Relaxed structures from a DFT study of Cu at the Σ13 (510)[001] symmetric tilt grain boundary in bcc Mo

They can include metastable forms and reference structures, such as a clean host or a free molecule. Learned potentials proposed many of the starting structures, and made any amorphous part.

A periodic cell (1 Cu and 126 Mo atoms), relaxed in r2SCAN with the first 18 atoms held:
127
Lattice="4.7262 8.0329 0 -4.7262 8.0329 0 0 0 26.3832" pbc="T T T"
Mo -3.151 6.823 0
Mo 0 6.823 0
Mo 3.151 6.823 0
Mo -3.151 9.971 0
Mo 0 9.97 0
Mo 3.151 9.97 0
Mo 0 3.778 1.269
Mo -1.575 11.81 1.269
Mo 1.575 11.81 1.269
Mo 0 0.577 1.606
Mo -1.575 8.61 1.606
Mo 1.575 8.61 1.606
Mo 0 0.577 24.777
Mo -1.575 8.61 24.777
Mo 1.575 8.61 24.777
Mo 0 3.778 25.114
Mo -1.575 11.81 25.114
Mo 1.575 11.81 25.114
Mo -1.576 5.632 2.179
Mo 1.574 5.632 2.179
Mo -0.001 13.664 2.181
Mo -3.151 10.492 2.965
Mo -0.001 10.493 2.968
Mo 3.15 10.492 2.965
Mo -3.151 7.409 3.44
Mo 0 7.41 3.44
Mo 3.15 7.409 3.441
Mo -0.001 4.35 4.154
Mo -1.575 12.382 4.153
Mo 1.574 12.382 4.154
Mo -0.001 1.222 4.715
Mo -1.575 9.259 4.724
Mo 1.573 9.259 4.724
Mo -1.577 6.186 5.308
Mo 1.575 6.186 5.308
Mo -0.001 14.216 5.31
Mo -1.579 3.089 5.961
Mo 1.575 3.089 5.96
Mo -0.002 11.123 5.971
Mo -3.151 8.037 6.57
Mo -0.002 8.038 6.572
Mo 3.147 8.037 6.571
Mo -0.002 4.957 7.175
Mo -1.577 12.987 7.174
Mo 1.573 12.986 7.175
Mo -0.003 1.849 7.793
Mo -1.577 9.887 7.834
Mo 1.571 9.887 7.834
Mo -1.577 6.814 8.422
Mo 1.571 6.815 8.422
Mo -0.003 14.848 8.421
Mo -1.582 3.693 8.97
Mo 1.575 3.693 8.967
Mo -0.003 11.726 8.998
Mo -3.144 8.658 9.703
Mo -0.003 8.655 9.718
Mo 3.139 8.658 9.704
Mo -3.168 5.594 10.182
Mo -0.004 5.582 10.192
Mo 3.162 5.595 10.181
Mo -0.004 2.413 10.802
Mo -1.572 10.437 10.965
Mo 1.562 10.439 10.966
Mo -1.567 7.443 11.575
Mo 1.566 7.445 11.575
Mo -0.001 15.509 11.569
Mo 1.648 4.308 11.849
Mo -1.659 4.303 11.855
Mo -0.01 12.291 11.92
Cu 0.001 3.043 13.191
Mo 0.001 6.041 13.192
Mo -3.164 6.096 13.192
Mo 3.167 6.095 13.192
Mo -3.078 9.19 13.19
Mo -0.001 9.237 13.188
Mo 3.075 9.19 13.192
Mo -1.647 4.307 14.535
Mo 1.66 4.305 14.529
Mo 0.01 12.292 14.465
Mo -1.562 7.445 14.809
Mo 1.572 7.444 14.809
Mo 0.005 15.509 14.815
Mo -1.561 10.438 15.415
Mo 1.573 10.437 15.416
Mo 0.005 2.413 15.579
Mo -3.161 5.594 16.203
Mo 0.005 5.582 16.191
Mo 3.17 5.593 16.201
Mo -3.137 8.658 16.68
Mo 0.004 8.653 16.665
Mo 3.146 8.657 16.68
Mo -1.574 3.693 17.416
Mo 1.583 3.693 17.415
Mo 0.004 11.725 17.386
Mo -1.571 6.816 17.963
Mo 1.578 6.815 17.962
Mo 0.004 14.85 17.963
Mo -1.571 9.888 18.549
Mo 1.577 9.888 18.549
Mo 0.003 1.85 18.59
Mo 0.003 4.957 19.207
Mo -1.572 12.987 19.208
Mo 1.578 12.987 19.209
Mo -3.146 8.037 19.813
Mo 0.004 8.038 19.811
Mo 3.152 8.037 19.813
Mo -1.573 3.088 20.424
Mo 1.581 3.088 20.423
Mo 0.004 11.123 20.414
Mo -1.572 6.185 21.076
Mo 1.579 6.185 21.076
Mo 0.003 14.216 21.074
Mo 0.003 1.22 21.668
Mo -1.572 9.257 21.659
Mo 1.577 9.258 21.659
Mo 0.002 4.35 22.229
Mo -1.572 12.382 22.229
Mo 1.577 12.382 22.23
Mo -3.148 7.41 22.944
Mo 0.003 7.411 22.944
Mo 3.152 7.41 22.943
Mo -3.148 10.493 23.418
Mo 0.002 10.493 23.415
Mo 3.152 10.493 23.418
Mo -1.574 5.632 24.204
Mo 1.576 5.632 24.205
Mo 0.001 13.664 24.203

A periodic cell (1 Cu and 125 Mo atoms), relaxed in r2SCAN with the first 18 atoms held:
126
Lattice="4.7262 8.0329 0 -4.7262 8.0329 0 0 0 26.3832" pbc="T T T"
Mo -3.151 6.823 0
Mo 0 6.823 0
Mo 3.151 6.823 0
Mo -3.151 9.971 0
Mo 0 9.97 0
Mo 3.151 9.97 0
Mo 0 3.778 1.269
Mo -1.575 11.81 1.269
Mo 1.575 11.81 1.269
Mo 0 0.577 1.606
Mo -1.575 8.61 1.606
Mo 1.575 8.61 1.606
Mo 0 0.577 24.777
Mo -1.575 8.61 24.777
Mo 1.575 8.61 24.777
Mo 0 3.778 25.114
Mo -1.575 11.81 25.114
Mo 1.575 11.81 25.114
Mo -1.575 5.632 2.204
Mo 1.575 5.633 2.198
Mo 0 13.666 2.203
Mo -3.151 10.504 2.988
Mo 0 10.5 2.981
Mo 3.15 10.5 2.981
Mo -3.151 7.419 3.458
Mo -0.001 7.418 3.465
Mo 3.151 7.419 3.465
Mo 0 4.358 4.179
Mo -1.578 12.391 4.178
Mo 1.575 12.391 4.179
Mo 0.001 1.24 4.75
Mo -1.577 9.273 4.75
Mo 1.575 9.273 4.751
Mo -1.575 6.197 5.343
Mo 1.574 6.198 5.337
Mo -0.002 14.231 5.342
Mo -1.577 3.102 6.003
Mo 1.573 3.112 6.025
Mo -0.002 11.135 6.002
Mo -3.153 8.058 6.605
Mo -0.003 8.054 6.611
Mo 3.149 8.054 6.612
Mo 0.001 4.967 7.211
Mo -1.58 13 7.211
Mo 1.574 12.999 7.213
Mo 0.001 1.877 7.881
Mo -1.581 9.91 7.881
Mo 1.572 9.913 7.882
Mo -1.584 6.839 8.452
Mo 1.574 6.834 8.455
Mo 0.004 14.873 8.451
Mo -1.572 3.712 9.043
Mo -0.009 11.745 9.041
Mo 1.572 3.72 9.115
Mo -3.153 8.689 9.769
Mo -0.005 8.693 9.756
Mo 3.15 8.695 9.757
Mo -3.155 5.588 10.224
Mo -0.026 5.627 10.207
Mo 3.17 5.632 10.204
Mo 0.018 2.415 11.042
Mo -1.602 10.445 11.038
Mo 1.569 10.457 11.022
Mo 1.575 7.446 11.567
Mo -1.581 7.459 11.588
Mo 0.006 15.494 11.588
Cu 1.579 4.382 11.788
Mo -1.552 4.26 11.93
Mo -0.044 12.295 11.928
Mo -3.15 6.07 13.19
Mo 0.015 6.09 13.173
Mo 3.139 6.094 13.174
Mo -3.151 9.179 13.169
Mo 0.004 9.239 13.188
Mo 3.148 9.241 13.185
Mo 1.582 4.179 14.313
Mo -1.583 4.24 14.453
Mo 0.027 12.272 14.451
Mo -1.578 7.437 14.789
Mo 1.579 7.423 14.771
Mo 0.012 15.47 14.789
Mo 0.013 2.393 15.354
Mo -1.576 10.427 15.353
Mo 1.582 10.41 15.373
Mo 0.026 5.528 16.126
Mo 3.135 5.528 16.124
Mo -3.146 5.559 16.166
Mo -3.146 8.641 16.633
Mo 0.005 8.628 16.628
Mo 3.154 8.628 16.629
Mo -1.57 3.668 17.346
Mo 1.579 3.668 17.317
Mo 0.004 11.701 17.345
Mo -1.569 6.794 17.918
Mo 1.579 6.787 17.909
Mo 0.001 14.826 17.918
Mo 0.005 1.836 18.505
Mo -1.572 9.869 18.505
Mo 1.579 9.867 18.509
Mo 0.004 4.934 19.16
Mo -1.573 12.967 19.159
Mo 1.579 12.967 19.171
Mo -3.147 8.019 19.773
Mo 0.004 8.019 19.772
Mo 3.154 8.02 19.773
Mo -1.571 3.074 20.381
Mo 1.579 3.073 20.375
Mo 0.004 11.107 20.381
Mo -1.57 6.172 21.041
Mo 1.58 6.17 21.039
Mo 0.003 14.204 21.041
Mo 0.003 1.215 21.633
Mo -1.572 9.249 21.633
Mo 1.579 9.247 21.633
Mo 0.003 4.339 22.202
Mo -1.573 12.372 22.201
Mo 1.578 12.372 22.203
Mo -3.149 7.407 22.921
Mo 0.002 7.406 22.92
Mo 3.152 7.406 22.92
Mo -3.149 10.49 23.4
Mo 0.002 10.489 23.402
Mo 3.153 10.488 23.401
Mo -1.574 5.628 24.181
Mo 1.577 5.627 24.181
Mo 0.001 13.661 24.181

A periodic cell (1 Cu and 125 Mo atoms), relaxed in r2SCAN with the first 18 atoms held:
126
Lattice="4.7262 8.0329 0 -4.7262 8.0329 0 0 0 26.3832" pbc="T T T"
Mo -3.151 6.823 0
Mo 0 6.823 0
Mo 3.151 6.823 0
Mo -3.151 9.971 0
Mo 0 9.97 0
Mo 3.151 9.97 0
Mo 0 3.778 1.269
Mo -1.575 11.81 1.269
Mo 1.575 11.81 1.269
Mo 0 0.577 1.606
Mo -1.575 8.61 1.606
Mo 1.575 8.61 1.606
Mo 0 0.577 24.777
Mo -1.575 8.61 24.777
Mo 1.575 8.61 24.777
Mo 0 3.778 25.114
Mo -1.575 11.81 25.114
Mo 1.575 11.81 25.114
Mo -1.575 5.629 2.203
Mo 1.575 5.629 2.203
Mo -0.001 13.663 2.202
Mo -3.153 10.494 2.984
Mo -0.001 10.493 2.983
Mo 3.151 10.494 2.984
Mo -3.15 7.409 3.465
Mo 0 7.408 3.461
Mo 3.15 7.409 3.465
Mo -0.001 4.346 4.188
Mo -1.577 12.378 4.18
Mo 1.574 12.378 4.179
Mo -0.001 1.223 4.747
Mo -1.577 9.256 4.753
Mo 1.575 9.256 4.753
Mo -1.576 6.18 5.345
Mo 1.571 6.18 5.345
Mo -0.002 14.214 5.343
Mo -1.577 3.084 6.008
Mo 1.57 3.084 6.009
Mo -0.003 11.117 6.005
Mo -3.152 8.031 6.612
Mo -0.003 8.03 6.61
Mo 3.146 8.031 6.612
Mo -0.003 4.953 7.247
Mo -1.58 12.977 7.216
Mo 1.573 12.977 7.215
Mo -0.005 1.851 7.872
Mo -1.579 9.879 7.879
Mo 1.571 9.88 7.878
Mo -1.574 6.803 8.47
Mo 1.566 6.803 8.469
Mo -0.005 14.837 8.467
Mo -0.005 11.721 9.041
Mo -1.582 3.687 9.051
Mo 1.572 3.687 9.052
Mo -0.005 8.647 9.76
Mo -3.158 8.658 9.751
Mo 3.148 8.659 9.751
Mo -3.156 5.571 10.228
Mo 3.143 5.573 10.227
Mo -0.006 5.581 10.325
Mo -0.009 2.386 11.017
Mo -1.581 10.426 11.003
Mo 1.562 10.428 11.003
Mo -1.583 7.461 11.601
Mo 1.579 7.461 11.598
Mo -0.002 15.48 11.593
Mo -1.589 4.232 11.948
Mo 1.565 4.233 11.944
Mo -0.015 12.276 11.935
Cu 0.003 6.046 13.192
Mo -3.142 6.088 13.192
Mo 3.143 6.088 13.192
Mo 0 9.139 13.19
Mo -3.159 9.218 13.192
Mo 3.157 9.217 13.192
Mo -1.563 4.234 14.44
Mo 1.59 4.234 14.437
Mo 0.016 12.276 14.449
Mo -1.575 7.46 14.785
Mo 1.587 7.462 14.784
Mo 0.007 15.48 14.791
Mo 0.01 2.386 15.365
Mo -1.561 10.428 15.379
Mo 1.582 10.427 15.382
Mo 0.009 5.581 16.059
Mo -3.141 5.571 16.158
Mo 3.158 5.571 16.156
Mo 0.005 8.646 16.623
Mo -3.147 8.658 16.631
Mo 3.159 8.658 16.633
Mo -1.57 3.687 17.332
Mo 1.584 3.687 17.333
Mo 0.007 11.72 17.343
Mo -1.565 6.804 17.915
Mo 1.576 6.804 17.915
Mo 0.006 14.838 17.917
Mo 0.006 1.851 18.511
Mo -1.569 9.88 18.504
Mo 1.581 9.88 18.505
Mo 0.005 4.953 19.136
Mo -1.571 12.977 19.167
Mo 1.582 12.977 19.169
Mo -3.144 8.032 19.771
Mo 0.005 8.03 19.773
Mo 3.155 8.031 19.771
Mo -1.569 3.083 20.375
Mo 1.578 3.084 20.376
Mo 0.005 11.116 20.38
Mo -1.57 6.179 21.039
Mo 1.578 6.18 21.039
Mo 0.004 14.214 21.041
Mo 0.004 1.221 21.636
Mo -1.572 9.255 21.63
Mo 1.58 9.255 21.631
Mo 0.004 4.346 22.195
Mo -1.571 12.379 22.203
Mo 1.58 12.379 22.204
Mo -3.148 7.41 22.919
Mo 0.003 7.409 22.922
Mo 3.153 7.411 22.918
Mo -3.149 10.494 23.399
Mo 0.002 10.493 23.4
Mo 3.155 10.494 23.399
Mo -1.573 5.629 24.181
Mo 1.577 5.629 24.18
Mo 0.002 13.663 24.181

A periodic cell (1 Cu and 125 Mo atoms), relaxed in r2SCAN with the first 18 atoms held:
126
Lattice="4.7262 8.0329 0 -4.7262 8.0329 0 0 0 26.3832" pbc="T T T"
Mo -3.151 6.823 0
Mo 0 6.823 0
Mo 3.151 6.823 0
Mo -3.151 9.971 0
Mo 0 9.97 0
Mo 3.151 9.97 0
Mo 0 3.778 1.269
Mo -1.575 11.81 1.269
Mo 1.575 11.81 1.269
Mo 0 0.577 1.606
Mo -1.575 8.61 1.606
Mo 1.575 8.61 1.606
Mo 0 0.577 24.777
Mo -1.575 8.61 24.777
Mo 1.575 8.61 24.777
Mo 0 3.778 25.114
Mo -1.575 11.81 25.114
Mo 1.575 11.81 25.114
Mo -1.575 5.63 2.203
Mo 1.573 5.63 2.202
Mo -0.001 13.665 2.2
Mo -3.155 10.495 2.982
Mo -0.001 10.497 2.984
Mo 3.152 10.496 2.982
Mo -3.15 7.413 3.462
Mo 0 7.413 3.455
Mo 3.15 7.412 3.462
Mo -0.001 4.355 4.197
Mo -1.578 12.38 4.178
Mo 1.576 12.38 4.178
Mo -0.001 1.233 4.747
Mo -1.576 9.261 4.751
Mo 1.574 9.26 4.751
Mo -1.573 6.184 5.336
Mo 1.571 6.184 5.336
Mo -0.002 14.218 5.34
Mo -1.577 3.092 6.007
Mo 1.571 3.092 6.007
Mo -0.002 11.125 6.004
Mo -3.158 8.043 6.598
Mo -0.002 8.032 6.601
Mo 3.154 8.043 6.598
Mo -1.578 12.985 7.207
Mo 1.574 12.986 7.207
Mo -0.002 4.965 7.28
Mo -0.003 1.853 7.885
Mo -1.578 9.896 7.871
Mo 1.571 9.897 7.87
Mo -1.597 6.83 8.425
Mo 1.59 6.829 8.425
Mo -0.003 14.838 8.453
Mo -1.575 3.694 9.049
Mo 1.568 3.695 9.049
Mo -0.003 11.714 9.042
Mo -3.154 8.649 9.73
Mo -0.003 8.616 9.745
Mo 3.147 8.649 9.73
Mo -3.138 5.579 10.206
Mo 3.13 5.58 10.206
Cu -0.005 5.742 10.229
Mo -0.006 2.346 11.01
Mo -1.585 10.426 11.015
Mo 1.574 10.425 11.016
Mo -1.594 7.478 11.591
Mo 1.592 7.476 11.591
Mo 0 15.475 11.584
Mo -1.54 4.233 11.856
Mo 1.525 4.231 11.853
Mo -0.011 12.264 11.931
Mo 0.001 6.057 13.094
Mo -3.147 6.079 13.169
Mo 3.151 6.08 13.169
Mo -3.153 9.229 13.207
Mo 0 9.223 13.22
Mo 3.152 9.228 13.206
Mo -1.588 4.214 14.385
Mo 1.608 4.214 14.382
Mo 0.011 12.274 14.449
Mo -1.564 7.417 14.779
Mo 1.575 7.418 14.78
Mo 0.006 15.469 14.789
Mo 0.008 2.395 15.367
Mo -1.564 10.41 15.38
Mo 1.579 10.41 15.381
Mo -3.14 5.549 16.142
Mo 0.006 5.546 16.111
Mo 3.151 5.548 16.14
Mo -3.147 8.635 16.628
Mo 0.004 8.63 16.628
Mo 3.156 8.634 16.628
Mo -1.569 3.67 17.332
Mo 1.579 3.67 17.332
Mo 0.005 11.701 17.35
Mo -1.569 6.788 17.913
Mo 1.578 6.788 17.913
Mo 0.004 14.825 17.916
Mo 0.004 1.835 18.508
Mo -1.572 9.866 18.508
Mo 1.579 9.866 18.509
Mo 0.004 4.933 19.154
Mo -1.573 12.965 19.163
Mo 1.58 12.965 19.164
Mo -3.147 8.018 19.772
Mo 0.004 8.017 19.772
Mo 3.154 8.018 19.771
Mo -1.571 3.072 20.378
Mo 1.579 3.072 20.378
Mo 0.004 11.105 20.382
Mo -1.571 6.17 21.04
Mo 1.578 6.17 21.039
Mo 0.004 14.203 21.04
Mo 0.003 1.213 21.634
Mo -1.573 9.247 21.633
Mo 1.579 9.246 21.633
Mo 0.003 4.338 22.2
Mo -1.574 12.371 22.202
Mo 1.578 12.371 22.203
Mo -3.148 7.405 22.921
Mo 0.002 7.405 22.92
Mo 3.152 7.405 22.92
Mo -3.149 10.489 23.401
Mo 0.002 10.488 23.401
Mo 3.153 10.488 23.401
Mo -1.574 5.627 24.18
Mo 1.576 5.627 24.18
Mo 0.001 13.661 24.18

A periodic cell (1 Cu and 125 Mo atoms), relaxed in r2SCAN with the first 18 atoms held:
126
Lattice="4.7262 8.0329 0 -4.7262 8.0329 0 0 0 26.3832" pbc="T T T"
Mo -3.151 6.823 0
Mo 0 6.823 0
Mo 3.151 6.823 0
Mo -3.151 9.971 0
Mo 0 9.97 0
Mo 3.151 9.97 0
Mo 0 3.778 1.269
Mo -1.575 11.81 1.269
Mo 1.575 11.81 1.269
Mo 0 0.577 1.606
Mo -1.575 8.61 1.606
Mo 1.575 8.61 1.606
Mo 0 0.577 24.777
Mo -1.575 8.61 24.777
Mo 1.575 8.61 24.777
Mo 0 3.778 25.114
Mo -1.575 11.81 25.114
Mo 1.575 11.81 25.114
Mo -1.577 5.63 2.198
Mo 1.575 5.63 2.199
Mo -0.001 13.662 2.2
Mo -3.153 10.495 2.981
Mo -0.001 10.494 2.981
Mo 3.15 10.496 2.981
Mo -3.152 7.411 3.457
Mo -0.001 7.41 3.461
Mo 3.15 7.411 3.457
Mo -0.001 4.348 4.177
Mo -1.577 12.381 4.177
Mo 1.574 12.381 4.178
Mo -1.577 9.259 4.744
Mo 1.574 9.259 4.744
Mo -0.002 1.231 4.753
Mo -1.577 6.182 5.339
Mo 1.573 6.182 5.339
Mo -0.002 14.217 5.336
Mo -1.579 3.089 6
Mo 1.573 3.089 5.999
Mo -0.003 11.118 6.004
Mo -3.157 8.032 6.592
Mo -0.003 8.038 6.601
Mo 3.15 8.031 6.591
Mo -0.003 4.949 7.208
Mo -1.577 12.981 7.21
Mo 1.571 12.982 7.21
Mo -0.004 1.859 7.883
Mo -1.582 9.89 7.866
Mo 1.574 9.891 7.867
Mo -1.579 6.817 8.448
Mo 1.572 6.816 8.448
Mo -0.004 14.842 8.455
Mo -1.578 3.692 9.05
Mo 1.57 3.693 9.05
Mo -0.004 11.723 9.039
Mo -3.144 8.642 9.701
Mo 3.137 8.642 9.701
Mo -0.004 8.678 9.746
Mo -3.157 5.574 10.232
Mo -0.005 5.618 10.195
Mo 3.145 5.574 10.232
Mo -1.626 10.434 11.004
Mo 1.61 10.434 11.003
Cu -0.005 2.187 11.092
Mo -1.58 7.467 11.578
Mo 1.578 7.468 11.579
Mo 0 15.552 11.58
Mo -1.511 4.233 11.884
Mo 1.488 4.233 11.888
Mo -0.012 12.274 11.926
Mo -3.155 6.105 13.18
Mo 0.002 6.111 13.173
Mo 3.159 6.106 13.179
Mo 0.001 9.248 13.217
Mo -3.152 9.261 13.284
Mo 3.154 9.263 13.284
Mo -1.591 4.271 14.401
Mo 1.615 4.272 14.402
Mo 0.012 12.307 14.451
Mo -1.567 7.459 14.788
Mo 1.581 7.458 14.789
Mo 0.007 15.491 14.807
Mo 0.01 2.421 15.358
Mo -1.564 10.444 15.379
Mo 1.583 10.443 15.38
Mo 0.007 5.564 16.143
Mo -3.143 5.579 16.159
Mo 3.158 5.579 16.158
Mo -3.146 8.661 16.641
Mo 0.006 8.655 16.639
Mo 3.159 8.662 16.641
Mo -1.567 3.689 17.338
Mo 1.58 3.689 17.338
Mo 0.006 11.721 17.355
Mo -1.569 6.809 17.923
Mo 1.58 6.809 17.922
Mo 0.005 14.845 17.929
Mo 0.005 1.855 18.515
Mo -1.57 9.885 18.517
Mo 1.581 9.885 18.517
Mo 0.005 4.949 19.17
Mo -1.571 12.981 19.173
Mo 1.581 12.981 19.172
Mo -3.146 8.034 19.782
Mo 0.005 8.033 19.78
Mo 3.155 8.034 19.782
Mo -1.57 3.087 20.384
Mo 1.58 3.086 20.384
Mo 0.005 11.118 20.388
Mo -1.571 6.182 21.047
Mo 1.579 6.182 21.046
Mo 0.004 14.216 21.049
Mo 0.004 1.224 21.638
Mo -1.572 9.257 21.638
Mo 1.58 9.256 21.638
Mo 0.004 4.347 22.207
Mo -1.572 12.38 22.206
Mo 1.579 12.381 22.207
Mo -3.148 7.411 22.926
Mo 0.003 7.41 22.924
Mo 3.153 7.411 22.926
Mo -3.148 10.494 23.404
Mo 0.003 10.494 23.405
Mo 3.153 10.494 23.403
Mo -1.574 5.63 24.186
Mo 1.577 5.63 24.186
Mo 0.002 13.664 24.187

A periodic cell (1 Cu and 125 Mo atoms), relaxed in r2SCAN with the first 18 atoms held:
126
Lattice="4.7262 8.0329 0 -4.7262 8.0329 0 0 0 26.3832" pbc="T T T"
Mo -3.151 6.823 0
Mo 0 6.823 0
Mo 3.151 6.823 0
Mo -3.151 9.971 0
Mo 0 9.97 0
Mo 3.151 9.97 0
Mo 0 3.778 1.269
Mo -1.575 11.81 1.269
Mo 1.575 11.81 1.269
Mo 0 0.577 1.606
Mo -1.575 8.61 1.606
Mo 1.575 8.61 1.606
Mo 0 0.577 24.777
Mo -1.575 8.61 24.777
Mo 1.575 8.61 24.777
Mo 0 3.778 25.114
Mo -1.575 11.81 25.114
Mo 1.575 11.81 25.114
Mo -1.576 5.631 2.19
Mo 1.574 5.63 2.192
Mo -0.001 13.663 2.192
Mo -3.152 10.493 2.975
Mo -0.002 10.493 2.977
Mo 3.15 10.494 2.977
Mo -3.152 7.409 3.454
Mo -0.001 7.41 3.453
Mo 3.149 7.41 3.453
Mo -0.002 4.349 4.17
Mo -1.577 12.381 4.17
Mo 1.573 12.38 4.168
Mo -0.003 1.225 4.737
Mo -1.577 9.257 4.738
Mo 1.573 9.258 4.74
Mo -1.578 6.182 5.328
Mo 1.573 6.184 5.33
Mo -0.003 14.215 5.328
Mo -1.58 3.089 5.991
Mo 1.571 3.088 5.984
Mo -0.004 11.121 5.991
Mo -3.154 8.035 6.594
Mo -0.003 8.033 6.591
Mo 3.146 8.034 6.591
Mo -0.003 4.951 7.202
Mo -1.581 12.983 7.202
Mo 1.571 12.984 7.199
Mo -0.007 1.856 7.85
Mo -1.579 9.89 7.85
Mo 1.57 9.889 7.862
Mo -1.578 6.809 8.443
Mo -0.007 14.842 8.444
Mo 1.57 6.813 8.453
Mo -1.584 3.695 9.024
Mo 1.57 3.686 9.016
Mo -0.002 11.727 9.023
Mo -3.156 8.648 9.714
Mo -0.003 8.663 9.727
Mo 3.143 8.663 9.727
Mo -3.158 5.575 10.215
Mo -0.004 5.572 10.218
Mo 3.14 5.572 10.218
Mo -0.011 2.394 10.965
Mo -1.585 10.428 10.966
Mo 1.566 10.436 11
Mo -1.566 7.476 11.571
Mo 1.574 7.468 11.596
Mo -0.011 15.508 11.571
Mo -1.589 4.255 11.932
Mo 1.559 4.258 11.928
Mo -0.014 12.286 11.93
Mo -0.006 6.098 13.192
Mo 3.162 6.097 13.192
Mo -3.149 6.155 13.192
Mo -0.063 9.235 13.189
Mo 3.213 9.233 13.192
Cu -3.147 9.388 13.191
Mo -1.559 4.254 14.453
Mo 1.592 4.261 14.459
Mo 0.014 12.287 14.454
Mo -1.558 7.475 14.812
Mo 1.583 7.47 14.786
Mo -0.003 15.509 14.813
Mo 0.012 2.395 15.416
Mo -1.564 10.428 15.417
Mo 1.586 10.437 15.384
Mo -3.142 5.574 16.169
Mo 0.012 5.573 16.166
Mo 3.157 5.573 16.166
Mo -3.144 8.647 16.669
Mo 0.009 8.663 16.657
Mo 3.156 8.663 16.657
Mo -1.57 3.696 17.36
Mo 1.583 3.687 17.368
Mo 0.011 11.727 17.361
Mo -1.567 6.811 17.941
Mo 1.582 6.815 17.931
Mo 0.004 14.844 17.941
Mo 0.005 1.858 18.532
Mo -1.568 9.89 18.534
Mo 1.582 9.89 18.521
Mo 0.007 4.951 19.181
Mo -1.571 12.985 19.181
Mo 1.581 12.984 19.184
Mo -3.145 8.035 19.79
Mo 0.006 8.034 19.793
Mo 3.156 8.034 19.793
Mo -1.57 3.089 20.393
Mo 1.581 3.089 20.4
Mo 0.006 11.122 20.393
Mo -1.569 6.181 21.056
Mo 1.581 6.183 21.054
Mo 0.005 14.214 21.056
Mo 0.004 1.224 21.645
Mo -1.57 9.256 21.646
Mo 1.58 9.257 21.643
Mo 0.005 4.349 22.213
Mo -1.571 12.382 22.213
Mo 1.58 12.381 22.214
Mo -3.148 7.41 22.93
Mo 0.003 7.411 22.931
Mo 3.154 7.411 22.931
Mo -3.147 10.493 23.409
Mo 0.003 10.494 23.406
Mo 3.154 10.495 23.406
Mo -1.574 5.631 24.193
Mo 1.577 5.63 24.192
Mo 0.002 13.664 24.192

A slab (125 Mo atoms), relaxed in r2SCAN with the first 18 atoms held:
125
Lattice="4.7262 8.0329 0 -4.7262 8.0329 0 0 0 38.15" pbc="T T F"
Mo -0.001 0.581 16.855
Mo -1.576 8.614 16.855
Mo 1.574 8.614 16.855
Mo -0.001 3.778 17.191
Mo -1.576 11.811 17.191
Mo 1.574 11.811 17.191
Mo -3.152 6.834 18.464
Mo -0.001 6.834 18.464
Mo 3.15 6.834 18.464
Mo -3.152 9.975 18.459
Mo -0.001 9.975 18.459
Mo 3.15 9.975 18.459
Mo -0.001 3.777 19.731
Mo -1.576 11.809 19.731
Mo 1.574 11.809 19.731
Mo -0.001 0.579 20.065
Mo -1.576 8.612 20.065
Mo 1.574 8.612 20.065
Mo -1.577 4.217 6.506
Mo 1.574 4.218 6.506
Mo -0.001 12.251 6.506
Mo -1.576 7.395 7.109
Mo 1.574 7.393 7.109
Mo -0.003 15.428 7.109
Mo -0.001 2.526 7.528
Mo -1.577 10.559 7.528
Mo 1.574 10.559 7.528
Mo -3.152 5.577 8.119
Mo -0.002 5.577 8.12
Mo 3.149 5.577 8.12
Mo -3.152 8.632 8.734
Mo -0.001 8.632 8.734
Mo 3.15 8.632 8.734
Mo -1.577 3.689 9.408
Mo 1.574 3.689 9.408
Mo -0.001 11.722 9.408
Mo -1.577 6.793 10.055
Mo 1.574 6.793 10.055
Mo -0.001 14.826 10.055
Mo -0.001 1.839 10.617
Mo -1.577 9.872 10.617
Mo 1.574 9.872 10.617
Mo -0.001 4.946 11.226
Mo -1.577 12.979 11.226
Mo 1.574 12.979 11.226
Mo -3.152 8.028 11.87
Mo -0.001 8.028 11.871
Mo 3.15 8.028 11.871
Mo -1.577 3.087 12.464
Mo 1.574 3.087 12.464
Mo -0.001 11.12 12.464
Mo -1.577 6.18 13.141
Mo 1.574 6.18 13.141
Mo -0.001 14.213 13.141
Mo -0.001 1.227 13.719
Mo -1.577 9.26 13.719
Mo 1.574 9.26 13.719
Mo -0.001 4.349 14.28
Mo -1.577 12.382 14.28
Mo 1.574 12.382 14.28
Mo -3.152 7.411 15.007
Mo -0.001 7.412 15.007
Mo 3.15 7.412 15.007
Mo -3.152 10.495 15.479
Mo -0.001 10.495 15.479
Mo 3.15 10.495 15.479
Mo -1.576 5.632 16.27
Mo 1.574 5.632 16.269
Mo -0.001 13.665 16.27
Mo -1.576 5.629 20.655
Mo 1.574 5.629 20.655
Mo -0.002 13.662 20.655
Mo -3.152 10.495 21.433
Mo -0.002 10.497 21.439
Mo 3.151 10.497 21.439
Mo -3.152 7.409 21.914
Mo -0.002 7.409 21.907
Mo 3.15 7.409 21.907
Mo -0.002 4.348 22.644
Mo -1.577 12.38 22.644
Mo 1.574 12.378 22.633
Mo -0.001 1.223 23.199
Mo -1.577 9.256 23.199
Mo 1.574 9.257 23.197
Mo -1.578 6.179 23.794
Mo 1.574 6.181 23.794
Mo 0 14.212 23.794
Mo -1.576 3.091 24.469
Mo 1.574 3.093 24.456
Mo -0.002 11.124 24.469
Mo -0.001 8.022 25.03
Mo 3.149 8.022 25.03
Mo -3.152 8.032 25.051
Mo 0 4.941 25.69
Mo -1.579 12.974 25.69
Mo 1.574 12.981 25.662
Mo 0.001 1.849 26.297
Mo -1.58 9.882 26.297
Mo 1.574 9.884 26.299
Mo -1.58 6.792 26.901
Mo 1.574 6.798 26.907
Mo 0.002 14.825 26.901
Mo -1.576 3.697 27.544
Mo 1.574 3.687 27.545
Mo -0.002 11.73 27.544
Mo -0.006 8.644 28.102
Mo 3.153 8.644 28.102
Mo -3.153 8.65 28.155
Mo -3.153 5.54 28.721
Mo -0.002 5.55 28.747
Mo 3.149 5.55 28.747
Mo -0.014 2.46 29.418
Mo -1.565 10.493 29.418
Mo 1.574 10.471 29.441
Mo -1.576 7.435 30.002
Mo 1.574 7.423 30.024
Mo -0.004 15.468 30.002
Mo -1.583 4.391 30.607
Mo 1.574 4.379 30.619
Mo 0.004 12.424 30.607
Mo -0.073 9.258 31.022
Mo 3.22 9.258 31.022
Mo -3.153 6.099 31.602
Mo 0.026 6.102 31.627
Mo 3.122 6.102 31.627
